Relaxed structures: Pnnm CaCl2(010) on I-42d CuGaSe2(101)

4 cells of CaCl2(010) on 3 of CuGaSe2(101), with [10-2] along [1-3-1]; the film is strained by +1.3% and −0.2% in the plane and −0.6% along its normal. The learned potential PET-MAD placed the film on the substrate, for up to three pairs of terminations. DFT then relaxed up to 6 Å on each side of the interface, with the rest of the substrate held and the rest of the film rigid, and the same atoms of each slab alone.

The interface (24 Ca, 48 Cl, 30 Cu, 30 Ga and 60 Se atoms), relaxed in r2SCAN+rVV10:
192
Lattice="8.3915 6.1885 0 -8.3915 6.1885 0 0 0 57.6" pbc="T T F"
Se -1.78 1.667 7.148
Se -4.577 7.855 7.148
Se 1.018 7.855 7.148
Cu -0.081 0.382 7.838
Cu -2.878 6.571 7.838
Cu 2.717 6.571 7.838
Cu -0.322 2.949 8.434
Cu -3.119 9.137 8.434
Cu 2.475 9.137 8.434
Se -6.889 5.226 8.731
Se -1.294 5.226 8.731
Se 4.3 5.226 8.731
Ga -5.51 7.199 9.24
Ga 0.085 7.199 9.24
Ga 5.679 7.199 9.24
Se 1.42 2.841 9.985
Se -1.377 9.029 9.985
Se 4.217 9.029 9.985
Ga -2.793 4.752 10.581
Ga 2.802 4.752 10.581
Ga 0.004 10.941 10.581
Se -4.199 6.607 11.22
Se 1.395 6.607 11.22
Se 6.989 6.607 11.22
Cu -0.005 2.265 11.823
Cu -2.803 8.454 11.823
Cu 2.792 8.454 11.823
Se -1.377 4.126 12.447
Se 4.217 4.126 12.447
Se 1.42 10.314 12.447
Cu -5.594 5.989 13.07
Cu 0 5.989 13.07
Cu 5.594 5.989 13.07
Se 1.399 1.654 13.675
Se -1.399 7.842 13.675
Se 4.196 7.842 13.675
Ga -2.797 3.527 14.318
Ga 2.797 3.527 14.318
Ga 0 9.715 14.318
Se -4.217 5.39 14.942
Se 1.377 5.39 14.942
Se 6.971 5.39 14.942
Ga 0 1.065 15.565
Ga -2.797 7.253 15.565
Ga 2.797 7.253 15.565
Se -1.399 2.938 16.209
Se -4.196 9.126 16.209
Se 1.399 9.126 16.209
Cu -5.594 4.791 16.813
Cu 0 4.791 16.813
Cu 5.594 4.791 16.813
Se -6.971 6.654 17.437
Se -1.377 6.654 17.437
Se 4.217 6.654 17.437
Cu -2.797 2.329 18.061
Cu 2.797 2.329 18.061
Cu 0 8.518 18.061
Se -4.196 4.183 18.665
Se 1.399 4.183 18.665
Se -1.399 10.371 18.665
Ga -2.797 6.055 19.308
Ga 2.797 6.055 19.308
Ga 0 12.244 19.308
Se -1.42 1.73 19.932
Se -4.217 7.919 19.932
Se 1.377 7.919 19.932
Ga 0 3.593 20.556
Ga -2.797 9.782 20.556
Ga 2.797 9.782 20.556
Se -6.993 5.466 21.199
Se -1.399 5.466 21.199
Se 4.196 5.466 21.199
Cu -5.594 7.32 21.803
Cu 0 7.32 21.803
Cu 5.594 7.32 21.803
Se 1.42 2.994 22.427
Se -1.377 9.183 22.427
Se 4.217 9.183 22.427
Cu -2.797 4.858 23.051
Cu 2.797 4.858 23.051
Cu 0 11.046 23.051
Se -4.196 6.711 23.655
Se 1.399 6.711 23.655
Se 6.993 6.711 23.655
Ga 0 2.396 24.298
Ga -2.797 8.584 24.298
Ga 2.797 8.584 24.298
Se -1.42 4.259 24.922
Se 4.174 4.259 24.922
Se 1.377 10.447 24.922
Ga -5.594 6.122 25.546
Ga 0 6.122 25.546
Ga 5.594 6.122 25.546
Se 1.382 1.788 26.208
Se -1.419 7.97 26.214
Se 4.209 7.994 26.194
Cu 2.79 3.636 26.765
Cu -2.768 3.652 26.819
Cu -0.04 9.846 26.759
Se -4.169 5.52 27.401
Se 1.424 5.504 27.384
Se 7.024 5.536 27.412
Cu 2.832 7.322 28.037
Cu 0.055 1.158 28.12
Cu -2.78 7.345 28.12
Se 1.455 9.225 28.522
Se -4.167 9.246 28.578
Se -1.362 3.037 28.668
Ga -5.632 4.98 29.247
Ga 5.639 4.909 29.295
Ga 0.048 4.952 29.282
Se -1.425 6.721 30.049
Se 4.134 6.712 29.957
Se -7.041 6.76 30.052
Ga -0.04 8.676 30.281
Ga -2.986 2.525 30.365
Ga 2.749 2.488 30.398
Se -4.287 4.366 31.091
Se 1.436 4.375 31.137
Se -1.314 10.49 31.108
Cl -4.077 8.267 32.025
Cl 1.219 7.941 32.151
Cl -2.252 1.91 32.463
Ca 3.354 6.246 32.931
Ca -0.645 6.048 33.086
Cl 1.203 1.746 33.409
Ca -5.107 6.175 33.409
Ca 7.647 6.091 33.473
Cl 5.286 4.864 34.235
Cl 1.303 10.716 34.172
Cl -2.775 4.929 34.278
Cl 1.394 5.157 34.559
Cl -0.914 7.964 35.027
Cl 3.434 7.981 35.049
Cl -1.01 1.324 35.744
Cl -4.847 7.546 35.686
Ca 1.268 2.85 36.185
Ca -2.93 3.055 36.401
Ca 1.266 9.105 36.358
Ca -2.932 9.255 36.4
Cl -5.026 4.387 37.428
Cl -0.83 4.387 37.428
Cl 3.366 4.387 37.428
Cl -0.83 10.575 37.428
Cl 1.268 1.293 38.502
Cl -2.928 7.481 38.502
Cl 1.268 7.481 38.502
Cl 5.463 7.481 38.502
Ca -5.026 6.074 39.574
Ca -0.83 6.074 39.574
Ca 3.366 6.074 39.574
Ca 7.561 6.074 39.574
Cl -2.928 4.667 40.645
Cl 1.268 4.667 40.645
Cl 5.463 4.667 40.645
Cl 1.268 10.855 40.645
Cl -0.83 1.573 41.72
Cl -5.026 7.761 41.72
Cl -0.83 7.761 41.72
Cl 3.366 7.761 41.72
Ca -2.928 2.98 42.791
Ca 1.268 2.98 42.791
Ca -2.928 9.168 42.791
Ca 1.268 9.168 42.791
Cl -5.026 4.387 43.862
Cl -0.83 4.387 43.862
Cl 3.366 4.387 43.862
Cl -0.83 10.575 43.862
Cl 1.268 1.293 44.937
Cl -2.928 7.481 44.937
Cl 1.268 7.481 44.937
Cl 5.463 7.481 44.937
Ca -5.026 6.074 46
Ca -0.83 6.074 46
Ca 3.366 6.074 46
Ca 7.561 6.074 46
Cl -2.926 4.597 46.99
Cl 1.269 4.597 46.99
Cl 5.465 4.597 46.99
Cl 1.269 10.785 46.99
Cl -0.826 1.443 48.223
Cl -5.021 7.632 48.223
Cl -0.826 7.632 48.223
Cl 3.37 7.632 48.223
Ca -2.925 3.031 49.183
Ca 1.271 3.031 49.183
Ca -2.925 9.219 49.183
Ca 1.271 9.219 49.183
Cl -5.021 4.065 50.459
Cl -0.825 4.065 50.459
Cl 3.371 4.065 50.459
Cl -0.825 10.253 50.459

The strained slab of Pnnm CaCl2(010) alone (24 Ca and 48 Cl atoms), relaxed in r2SCAN+rVV10:
72
Lattice="8.3915 6.1885 0 -8.3915 6.1885 0 0 0 32" pbc="T T F"
Cl 1.265 0.983 6.737
Cl -2.933 7.17 6.735
Cl 1.265 7.175 6.739
Cl 5.459 7.17 6.734
Ca -5.032 6.121 7.995
Ca -0.837 6.124 7.992
Ca 3.361 6.122 7.993
Ca 7.556 6.127 7.995
Cl -2.93 4.527 8.94
Cl 1.263 4.527 8.937
Cl 5.463 4.53 8.94
Cl 1.269 10.709 8.934
Cl -0.835 1.494 10.19
Cl -5.031 7.687 10.184
Cl -0.836 7.684 10.188
Cl 3.361 7.682 10.188
Ca -2.935 2.979 11.172
Ca 1.262 2.978 11.171
Ca -2.934 9.167 11.17
Ca 1.262 9.166 11.168
Cl -5.032 4.385 12.234
Cl -0.836 4.385 12.234
Cl 3.36 4.385 12.234
Cl -0.836 10.573 12.234
Cl 1.262 1.29 13.309
Cl -2.934 7.479 13.309
Cl 1.262 7.479 13.309
Cl 5.458 7.479 13.309
Ca -5.032 6.072 14.38
Ca -0.836 6.072 14.38
Ca 3.36 6.072 14.38
Ca 7.556 6.072 14.38
Cl -2.934 4.664 15.452
Cl 1.262 4.664 15.452
Cl 5.458 4.664 15.452
Cl 1.262 10.853 15.452
Cl -0.836 1.57 16.527
Cl -5.032 7.759 16.527
Cl -0.836 7.759 16.527
Cl 3.36 7.759 16.527
Ca -2.934 2.977 17.598
Ca 1.262 2.977 17.598
Ca -2.934 9.166 17.598
Ca 1.262 9.166 17.598
Cl -5.032 4.385 18.669
Cl -0.836 4.385 18.669
Cl 3.36 4.385 18.669
Cl -0.836 10.573 18.669
Cl 1.262 1.29 19.744
Cl -2.934 7.479 19.744
Cl 1.262 7.479 19.744
Cl 5.458 7.479 19.744
Ca -5.032 6.072 20.807
Ca -0.836 6.072 20.807
Ca 3.36 6.072 20.807
Ca 7.556 6.072 20.807
Cl -2.932 4.594 21.797
Cl 1.264 4.594 21.797
Cl 5.459 4.594 21.797
Cl 1.263 10.783 21.797
Cl -0.832 1.441 23.03
Cl -5.027 7.629 23.03
Cl -0.832 7.629 23.03
Cl 3.364 7.629 23.03
Ca -2.931 3.028 23.99
Ca 1.265 3.028 23.99
Ca -2.931 9.217 23.99
Ca 1.265 9.217 23.99
Cl -5.027 4.062 25.266
Cl -0.831 4.062 25.266
Cl 3.365 4.062 25.266
Cl -0.831 10.251 25.266

The interface (24 Ca, 48 Cl, 30 Cu, 30 Ga and 60 Se atoms), relaxed in r2SCAN+rVV10:
192
Lattice="8.3915 6.1885 0 -8.3915 6.1885 0 0 0 57.6" pbc="T T F"
Se -6.977 5.305 7.02
Se -1.382 5.305 7.02
Se 4.212 5.305 7.02
Se 1.314 2.914 8.031
Se -1.483 9.103 8.031
Se 4.111 9.103 8.031
Ga -5.987 7.027 8.208
Ga -0.393 7.027 8.208
Ga 5.201 7.027 8.208
Ga -2.809 4.657 8.805
Ga 2.785 4.657 8.805
Ga -0.012 10.845 8.805
Se -4.11 6.612 9.584
Se 1.484 6.612 9.584
Se 7.079 6.612 9.584
Cu 0.112 2.336 10.024
Cu -2.685 8.524 10.024
Cu 2.91 8.524 10.024
Se -1.396 4.105 10.722
Se 4.198 4.105 10.722
Se 1.401 10.294 10.722
Cu -5.627 5.978 11.337
Cu -0.032 5.978 11.337
Cu 5.562 5.978 11.337
Se 1.394 1.666 11.956
Se -1.404 7.855 11.956
Se 4.191 7.855 11.956
Ga -2.797 3.527 12.597
Ga 2.797 3.527 12.597
Ga 0 9.715 12.597
Se -4.217 5.39 13.22
Se 1.377 5.39 13.22
Se 6.971 5.39 13.22
Ga 0 1.065 13.844
Ga -2.797 7.253 13.844
Ga 2.797 7.253 13.844
Se -1.399 2.938 14.487
Se -4.196 9.126 14.487
Se 1.399 9.126 14.487
Cu -5.594 4.791 15.092
Cu 0 4.791 15.092
Cu 5.594 4.791 15.092
Se -6.971 6.654 15.716
Se -1.377 6.654 15.716
Se 4.217 6.654 15.716
Cu -2.797 2.329 16.339
Cu 2.797 2.329 16.339
Cu 0 8.518 16.339
Se -4.196 4.183 16.944
Se 1.399 4.183 16.944
Se -1.399 10.371 16.944
Ga -2.797 6.055 17.587
Ga 2.797 6.055 17.587
Ga 0 12.244 17.587
Se -1.42 1.73 18.211
Se -4.217 7.919 18.211
Se 1.377 7.919 18.211
Ga 0 3.593 18.834
Ga -2.797 9.782 18.834
Ga 2.797 9.782 18.834
Se -6.993 5.466 19.477
Se -1.399 5.466 19.477
Se 4.196 5.466 19.477
Cu -5.594 7.32 20.082
Cu 0 7.32 20.082
Cu 5.594 7.32 20.082
Se 1.42 2.994 20.706
Se -1.377 9.183 20.706
Se 4.217 9.183 20.706
Cu -2.797 4.858 21.33
Cu 2.797 4.858 21.33
Cu 0 11.046 21.33
Se -4.196 6.711 21.934
Se 1.399 6.711 21.934
Se 6.993 6.711 21.934
Ga 0 2.396 22.577
Ga -2.797 8.584 22.577
Ga 2.797 8.584 22.577
Se -1.42 4.259 23.201
Se 4.174 4.259 23.201
Se 1.377 10.447 23.201
Ga -5.594 6.122 23.825
Ga 0 6.122 23.825
Ga 5.594 6.122 23.825
Se 1.399 1.806 24.468
Se -1.399 7.995 24.468
Se 4.196 7.995 24.468
Cu -2.797 3.66 25.072
Cu 2.797 3.66 25.072
Cu 0 9.848 25.072
Se -4.174 5.523 25.696
Se 1.42 5.523 25.696
Se 7.014 5.523 25.696
Cu 0.046 1.163 26.347
Cu 2.783 7.394 26.306
Cu -2.743 7.349 26.362
Se -1.352 3.04 26.875
Se -4.204 9.175 26.899
Se 1.38 9.238 26.923
Ga -5.637 4.93 27.531
Ga 5.56 4.881 27.517
Ga 0.036 4.885 27.571
Se 4.192 6.785 28.14
Se -1.311 6.804 28.223
Se -7.066 6.752 28.285
Ga -2.746 2.433 28.746
Ga 2.854 2.383 28.842
Ga 0.093 8.677 28.899
Se -4.125 4.357 29.306
Se 1.546 4.376 29.396
Se -1.465 10.511 29.429
Cu -3.128 6.472 29.617
Cu 2.694 6.438 29.928
Cu 8.135 6.32 30.026
Cu -3.282 9.909 30.744
Se -1.632 1.926 30.765
Cu -0.151 3.653 30.767
Se -4.442 7.913 30.899
Se 1.377 8.159 30.853
Cu 2.95 9.802 31.099
Cl 4.056 5.447 31.968
Cl 0.05 11.472 32.304
Cl -0.302 5.176 32.484
Cl -4.474 4.844 32.796
Ca 6.201 6.671 33.239
Ca -2.393 6.602 33.309
Ca -6.382 6.715 33.349
Ca 1.833 6.69 33.301
Cl -0.132 1.991 34.292
Cl -0.304 8.13 34.309
Cl 4.021 7.964 34.396
Cl -4.335 8.15 34.412
Cl 1.914 5.019 35.434
Cl 6.091 5.012 35.39
Cl -6.543 5.14 35.584
Cl -2.29 5.12 35.571
Ca -4.413 3.626 36.448
Ca -0.203 3.613 36.496
Ca 4.001 3.634 36.536
Ca -0.214 9.796 36.487
Cl -2.304 2.21 37.561
Cl 1.892 2.21 37.561
Cl -2.304 8.399 37.561
Cl 1.892 8.399 37.561
Cl -4.402 5.304 38.636
Cl -0.206 5.304 38.636
Cl 3.989 5.304 38.636
Cl -0.206 11.493 38.636
Ca -6.5 6.712 39.707
Ca -2.304 6.712 39.707
Ca 1.892 6.712 39.707
Ca 6.087 6.712 39.707
Cl -0.206 1.931 40.778
Cl -4.402 8.119 40.778
Cl -0.206 8.119 40.778
Cl 3.99 8.119 40.778
Cl -6.5 5.025 41.853
Cl -2.304 5.025 41.853
Cl 1.892 5.025 41.853
Cl 6.088 5.025 41.853
Ca -4.402 3.617 42.925
Ca -0.206 3.617 42.925
Ca 3.99 3.617 42.925
Ca -0.206 9.806 42.925
Cl -2.304 2.21 43.996
Cl 1.892 2.21 43.996
Cl -2.304 8.399 43.996
Cl 1.892 8.399 43.996
Cl -4.402 5.304 45.071
Cl -0.206 5.304 45.071
Cl 3.989 5.304 45.071
Cl -0.206 11.493 45.071
Ca -6.5 6.711 46.134
Ca -2.304 6.711 46.134
Ca 1.892 6.711 46.134
Ca 6.088 6.711 46.134
Cl -0.205 2.001 47.124
Cl -4.4 8.189 47.124
Cl -0.205 8.189 47.124
Cl 3.991 8.189 47.124
Cl -6.495 5.154 48.357
Cl -2.3 5.154 48.357
Cl 1.896 5.154 48.357
Cl 6.092 5.154 48.357
Ca -4.399 3.567 49.317
Ca -0.203 3.567 49.317
Ca 3.993 3.567 49.317
Ca -0.203 9.755 49.317
Cl -2.299 2.533 50.593
Cl 1.897 2.533 50.593
Cl -2.299 8.721 50.593
Cl 1.897 8.721 50.593
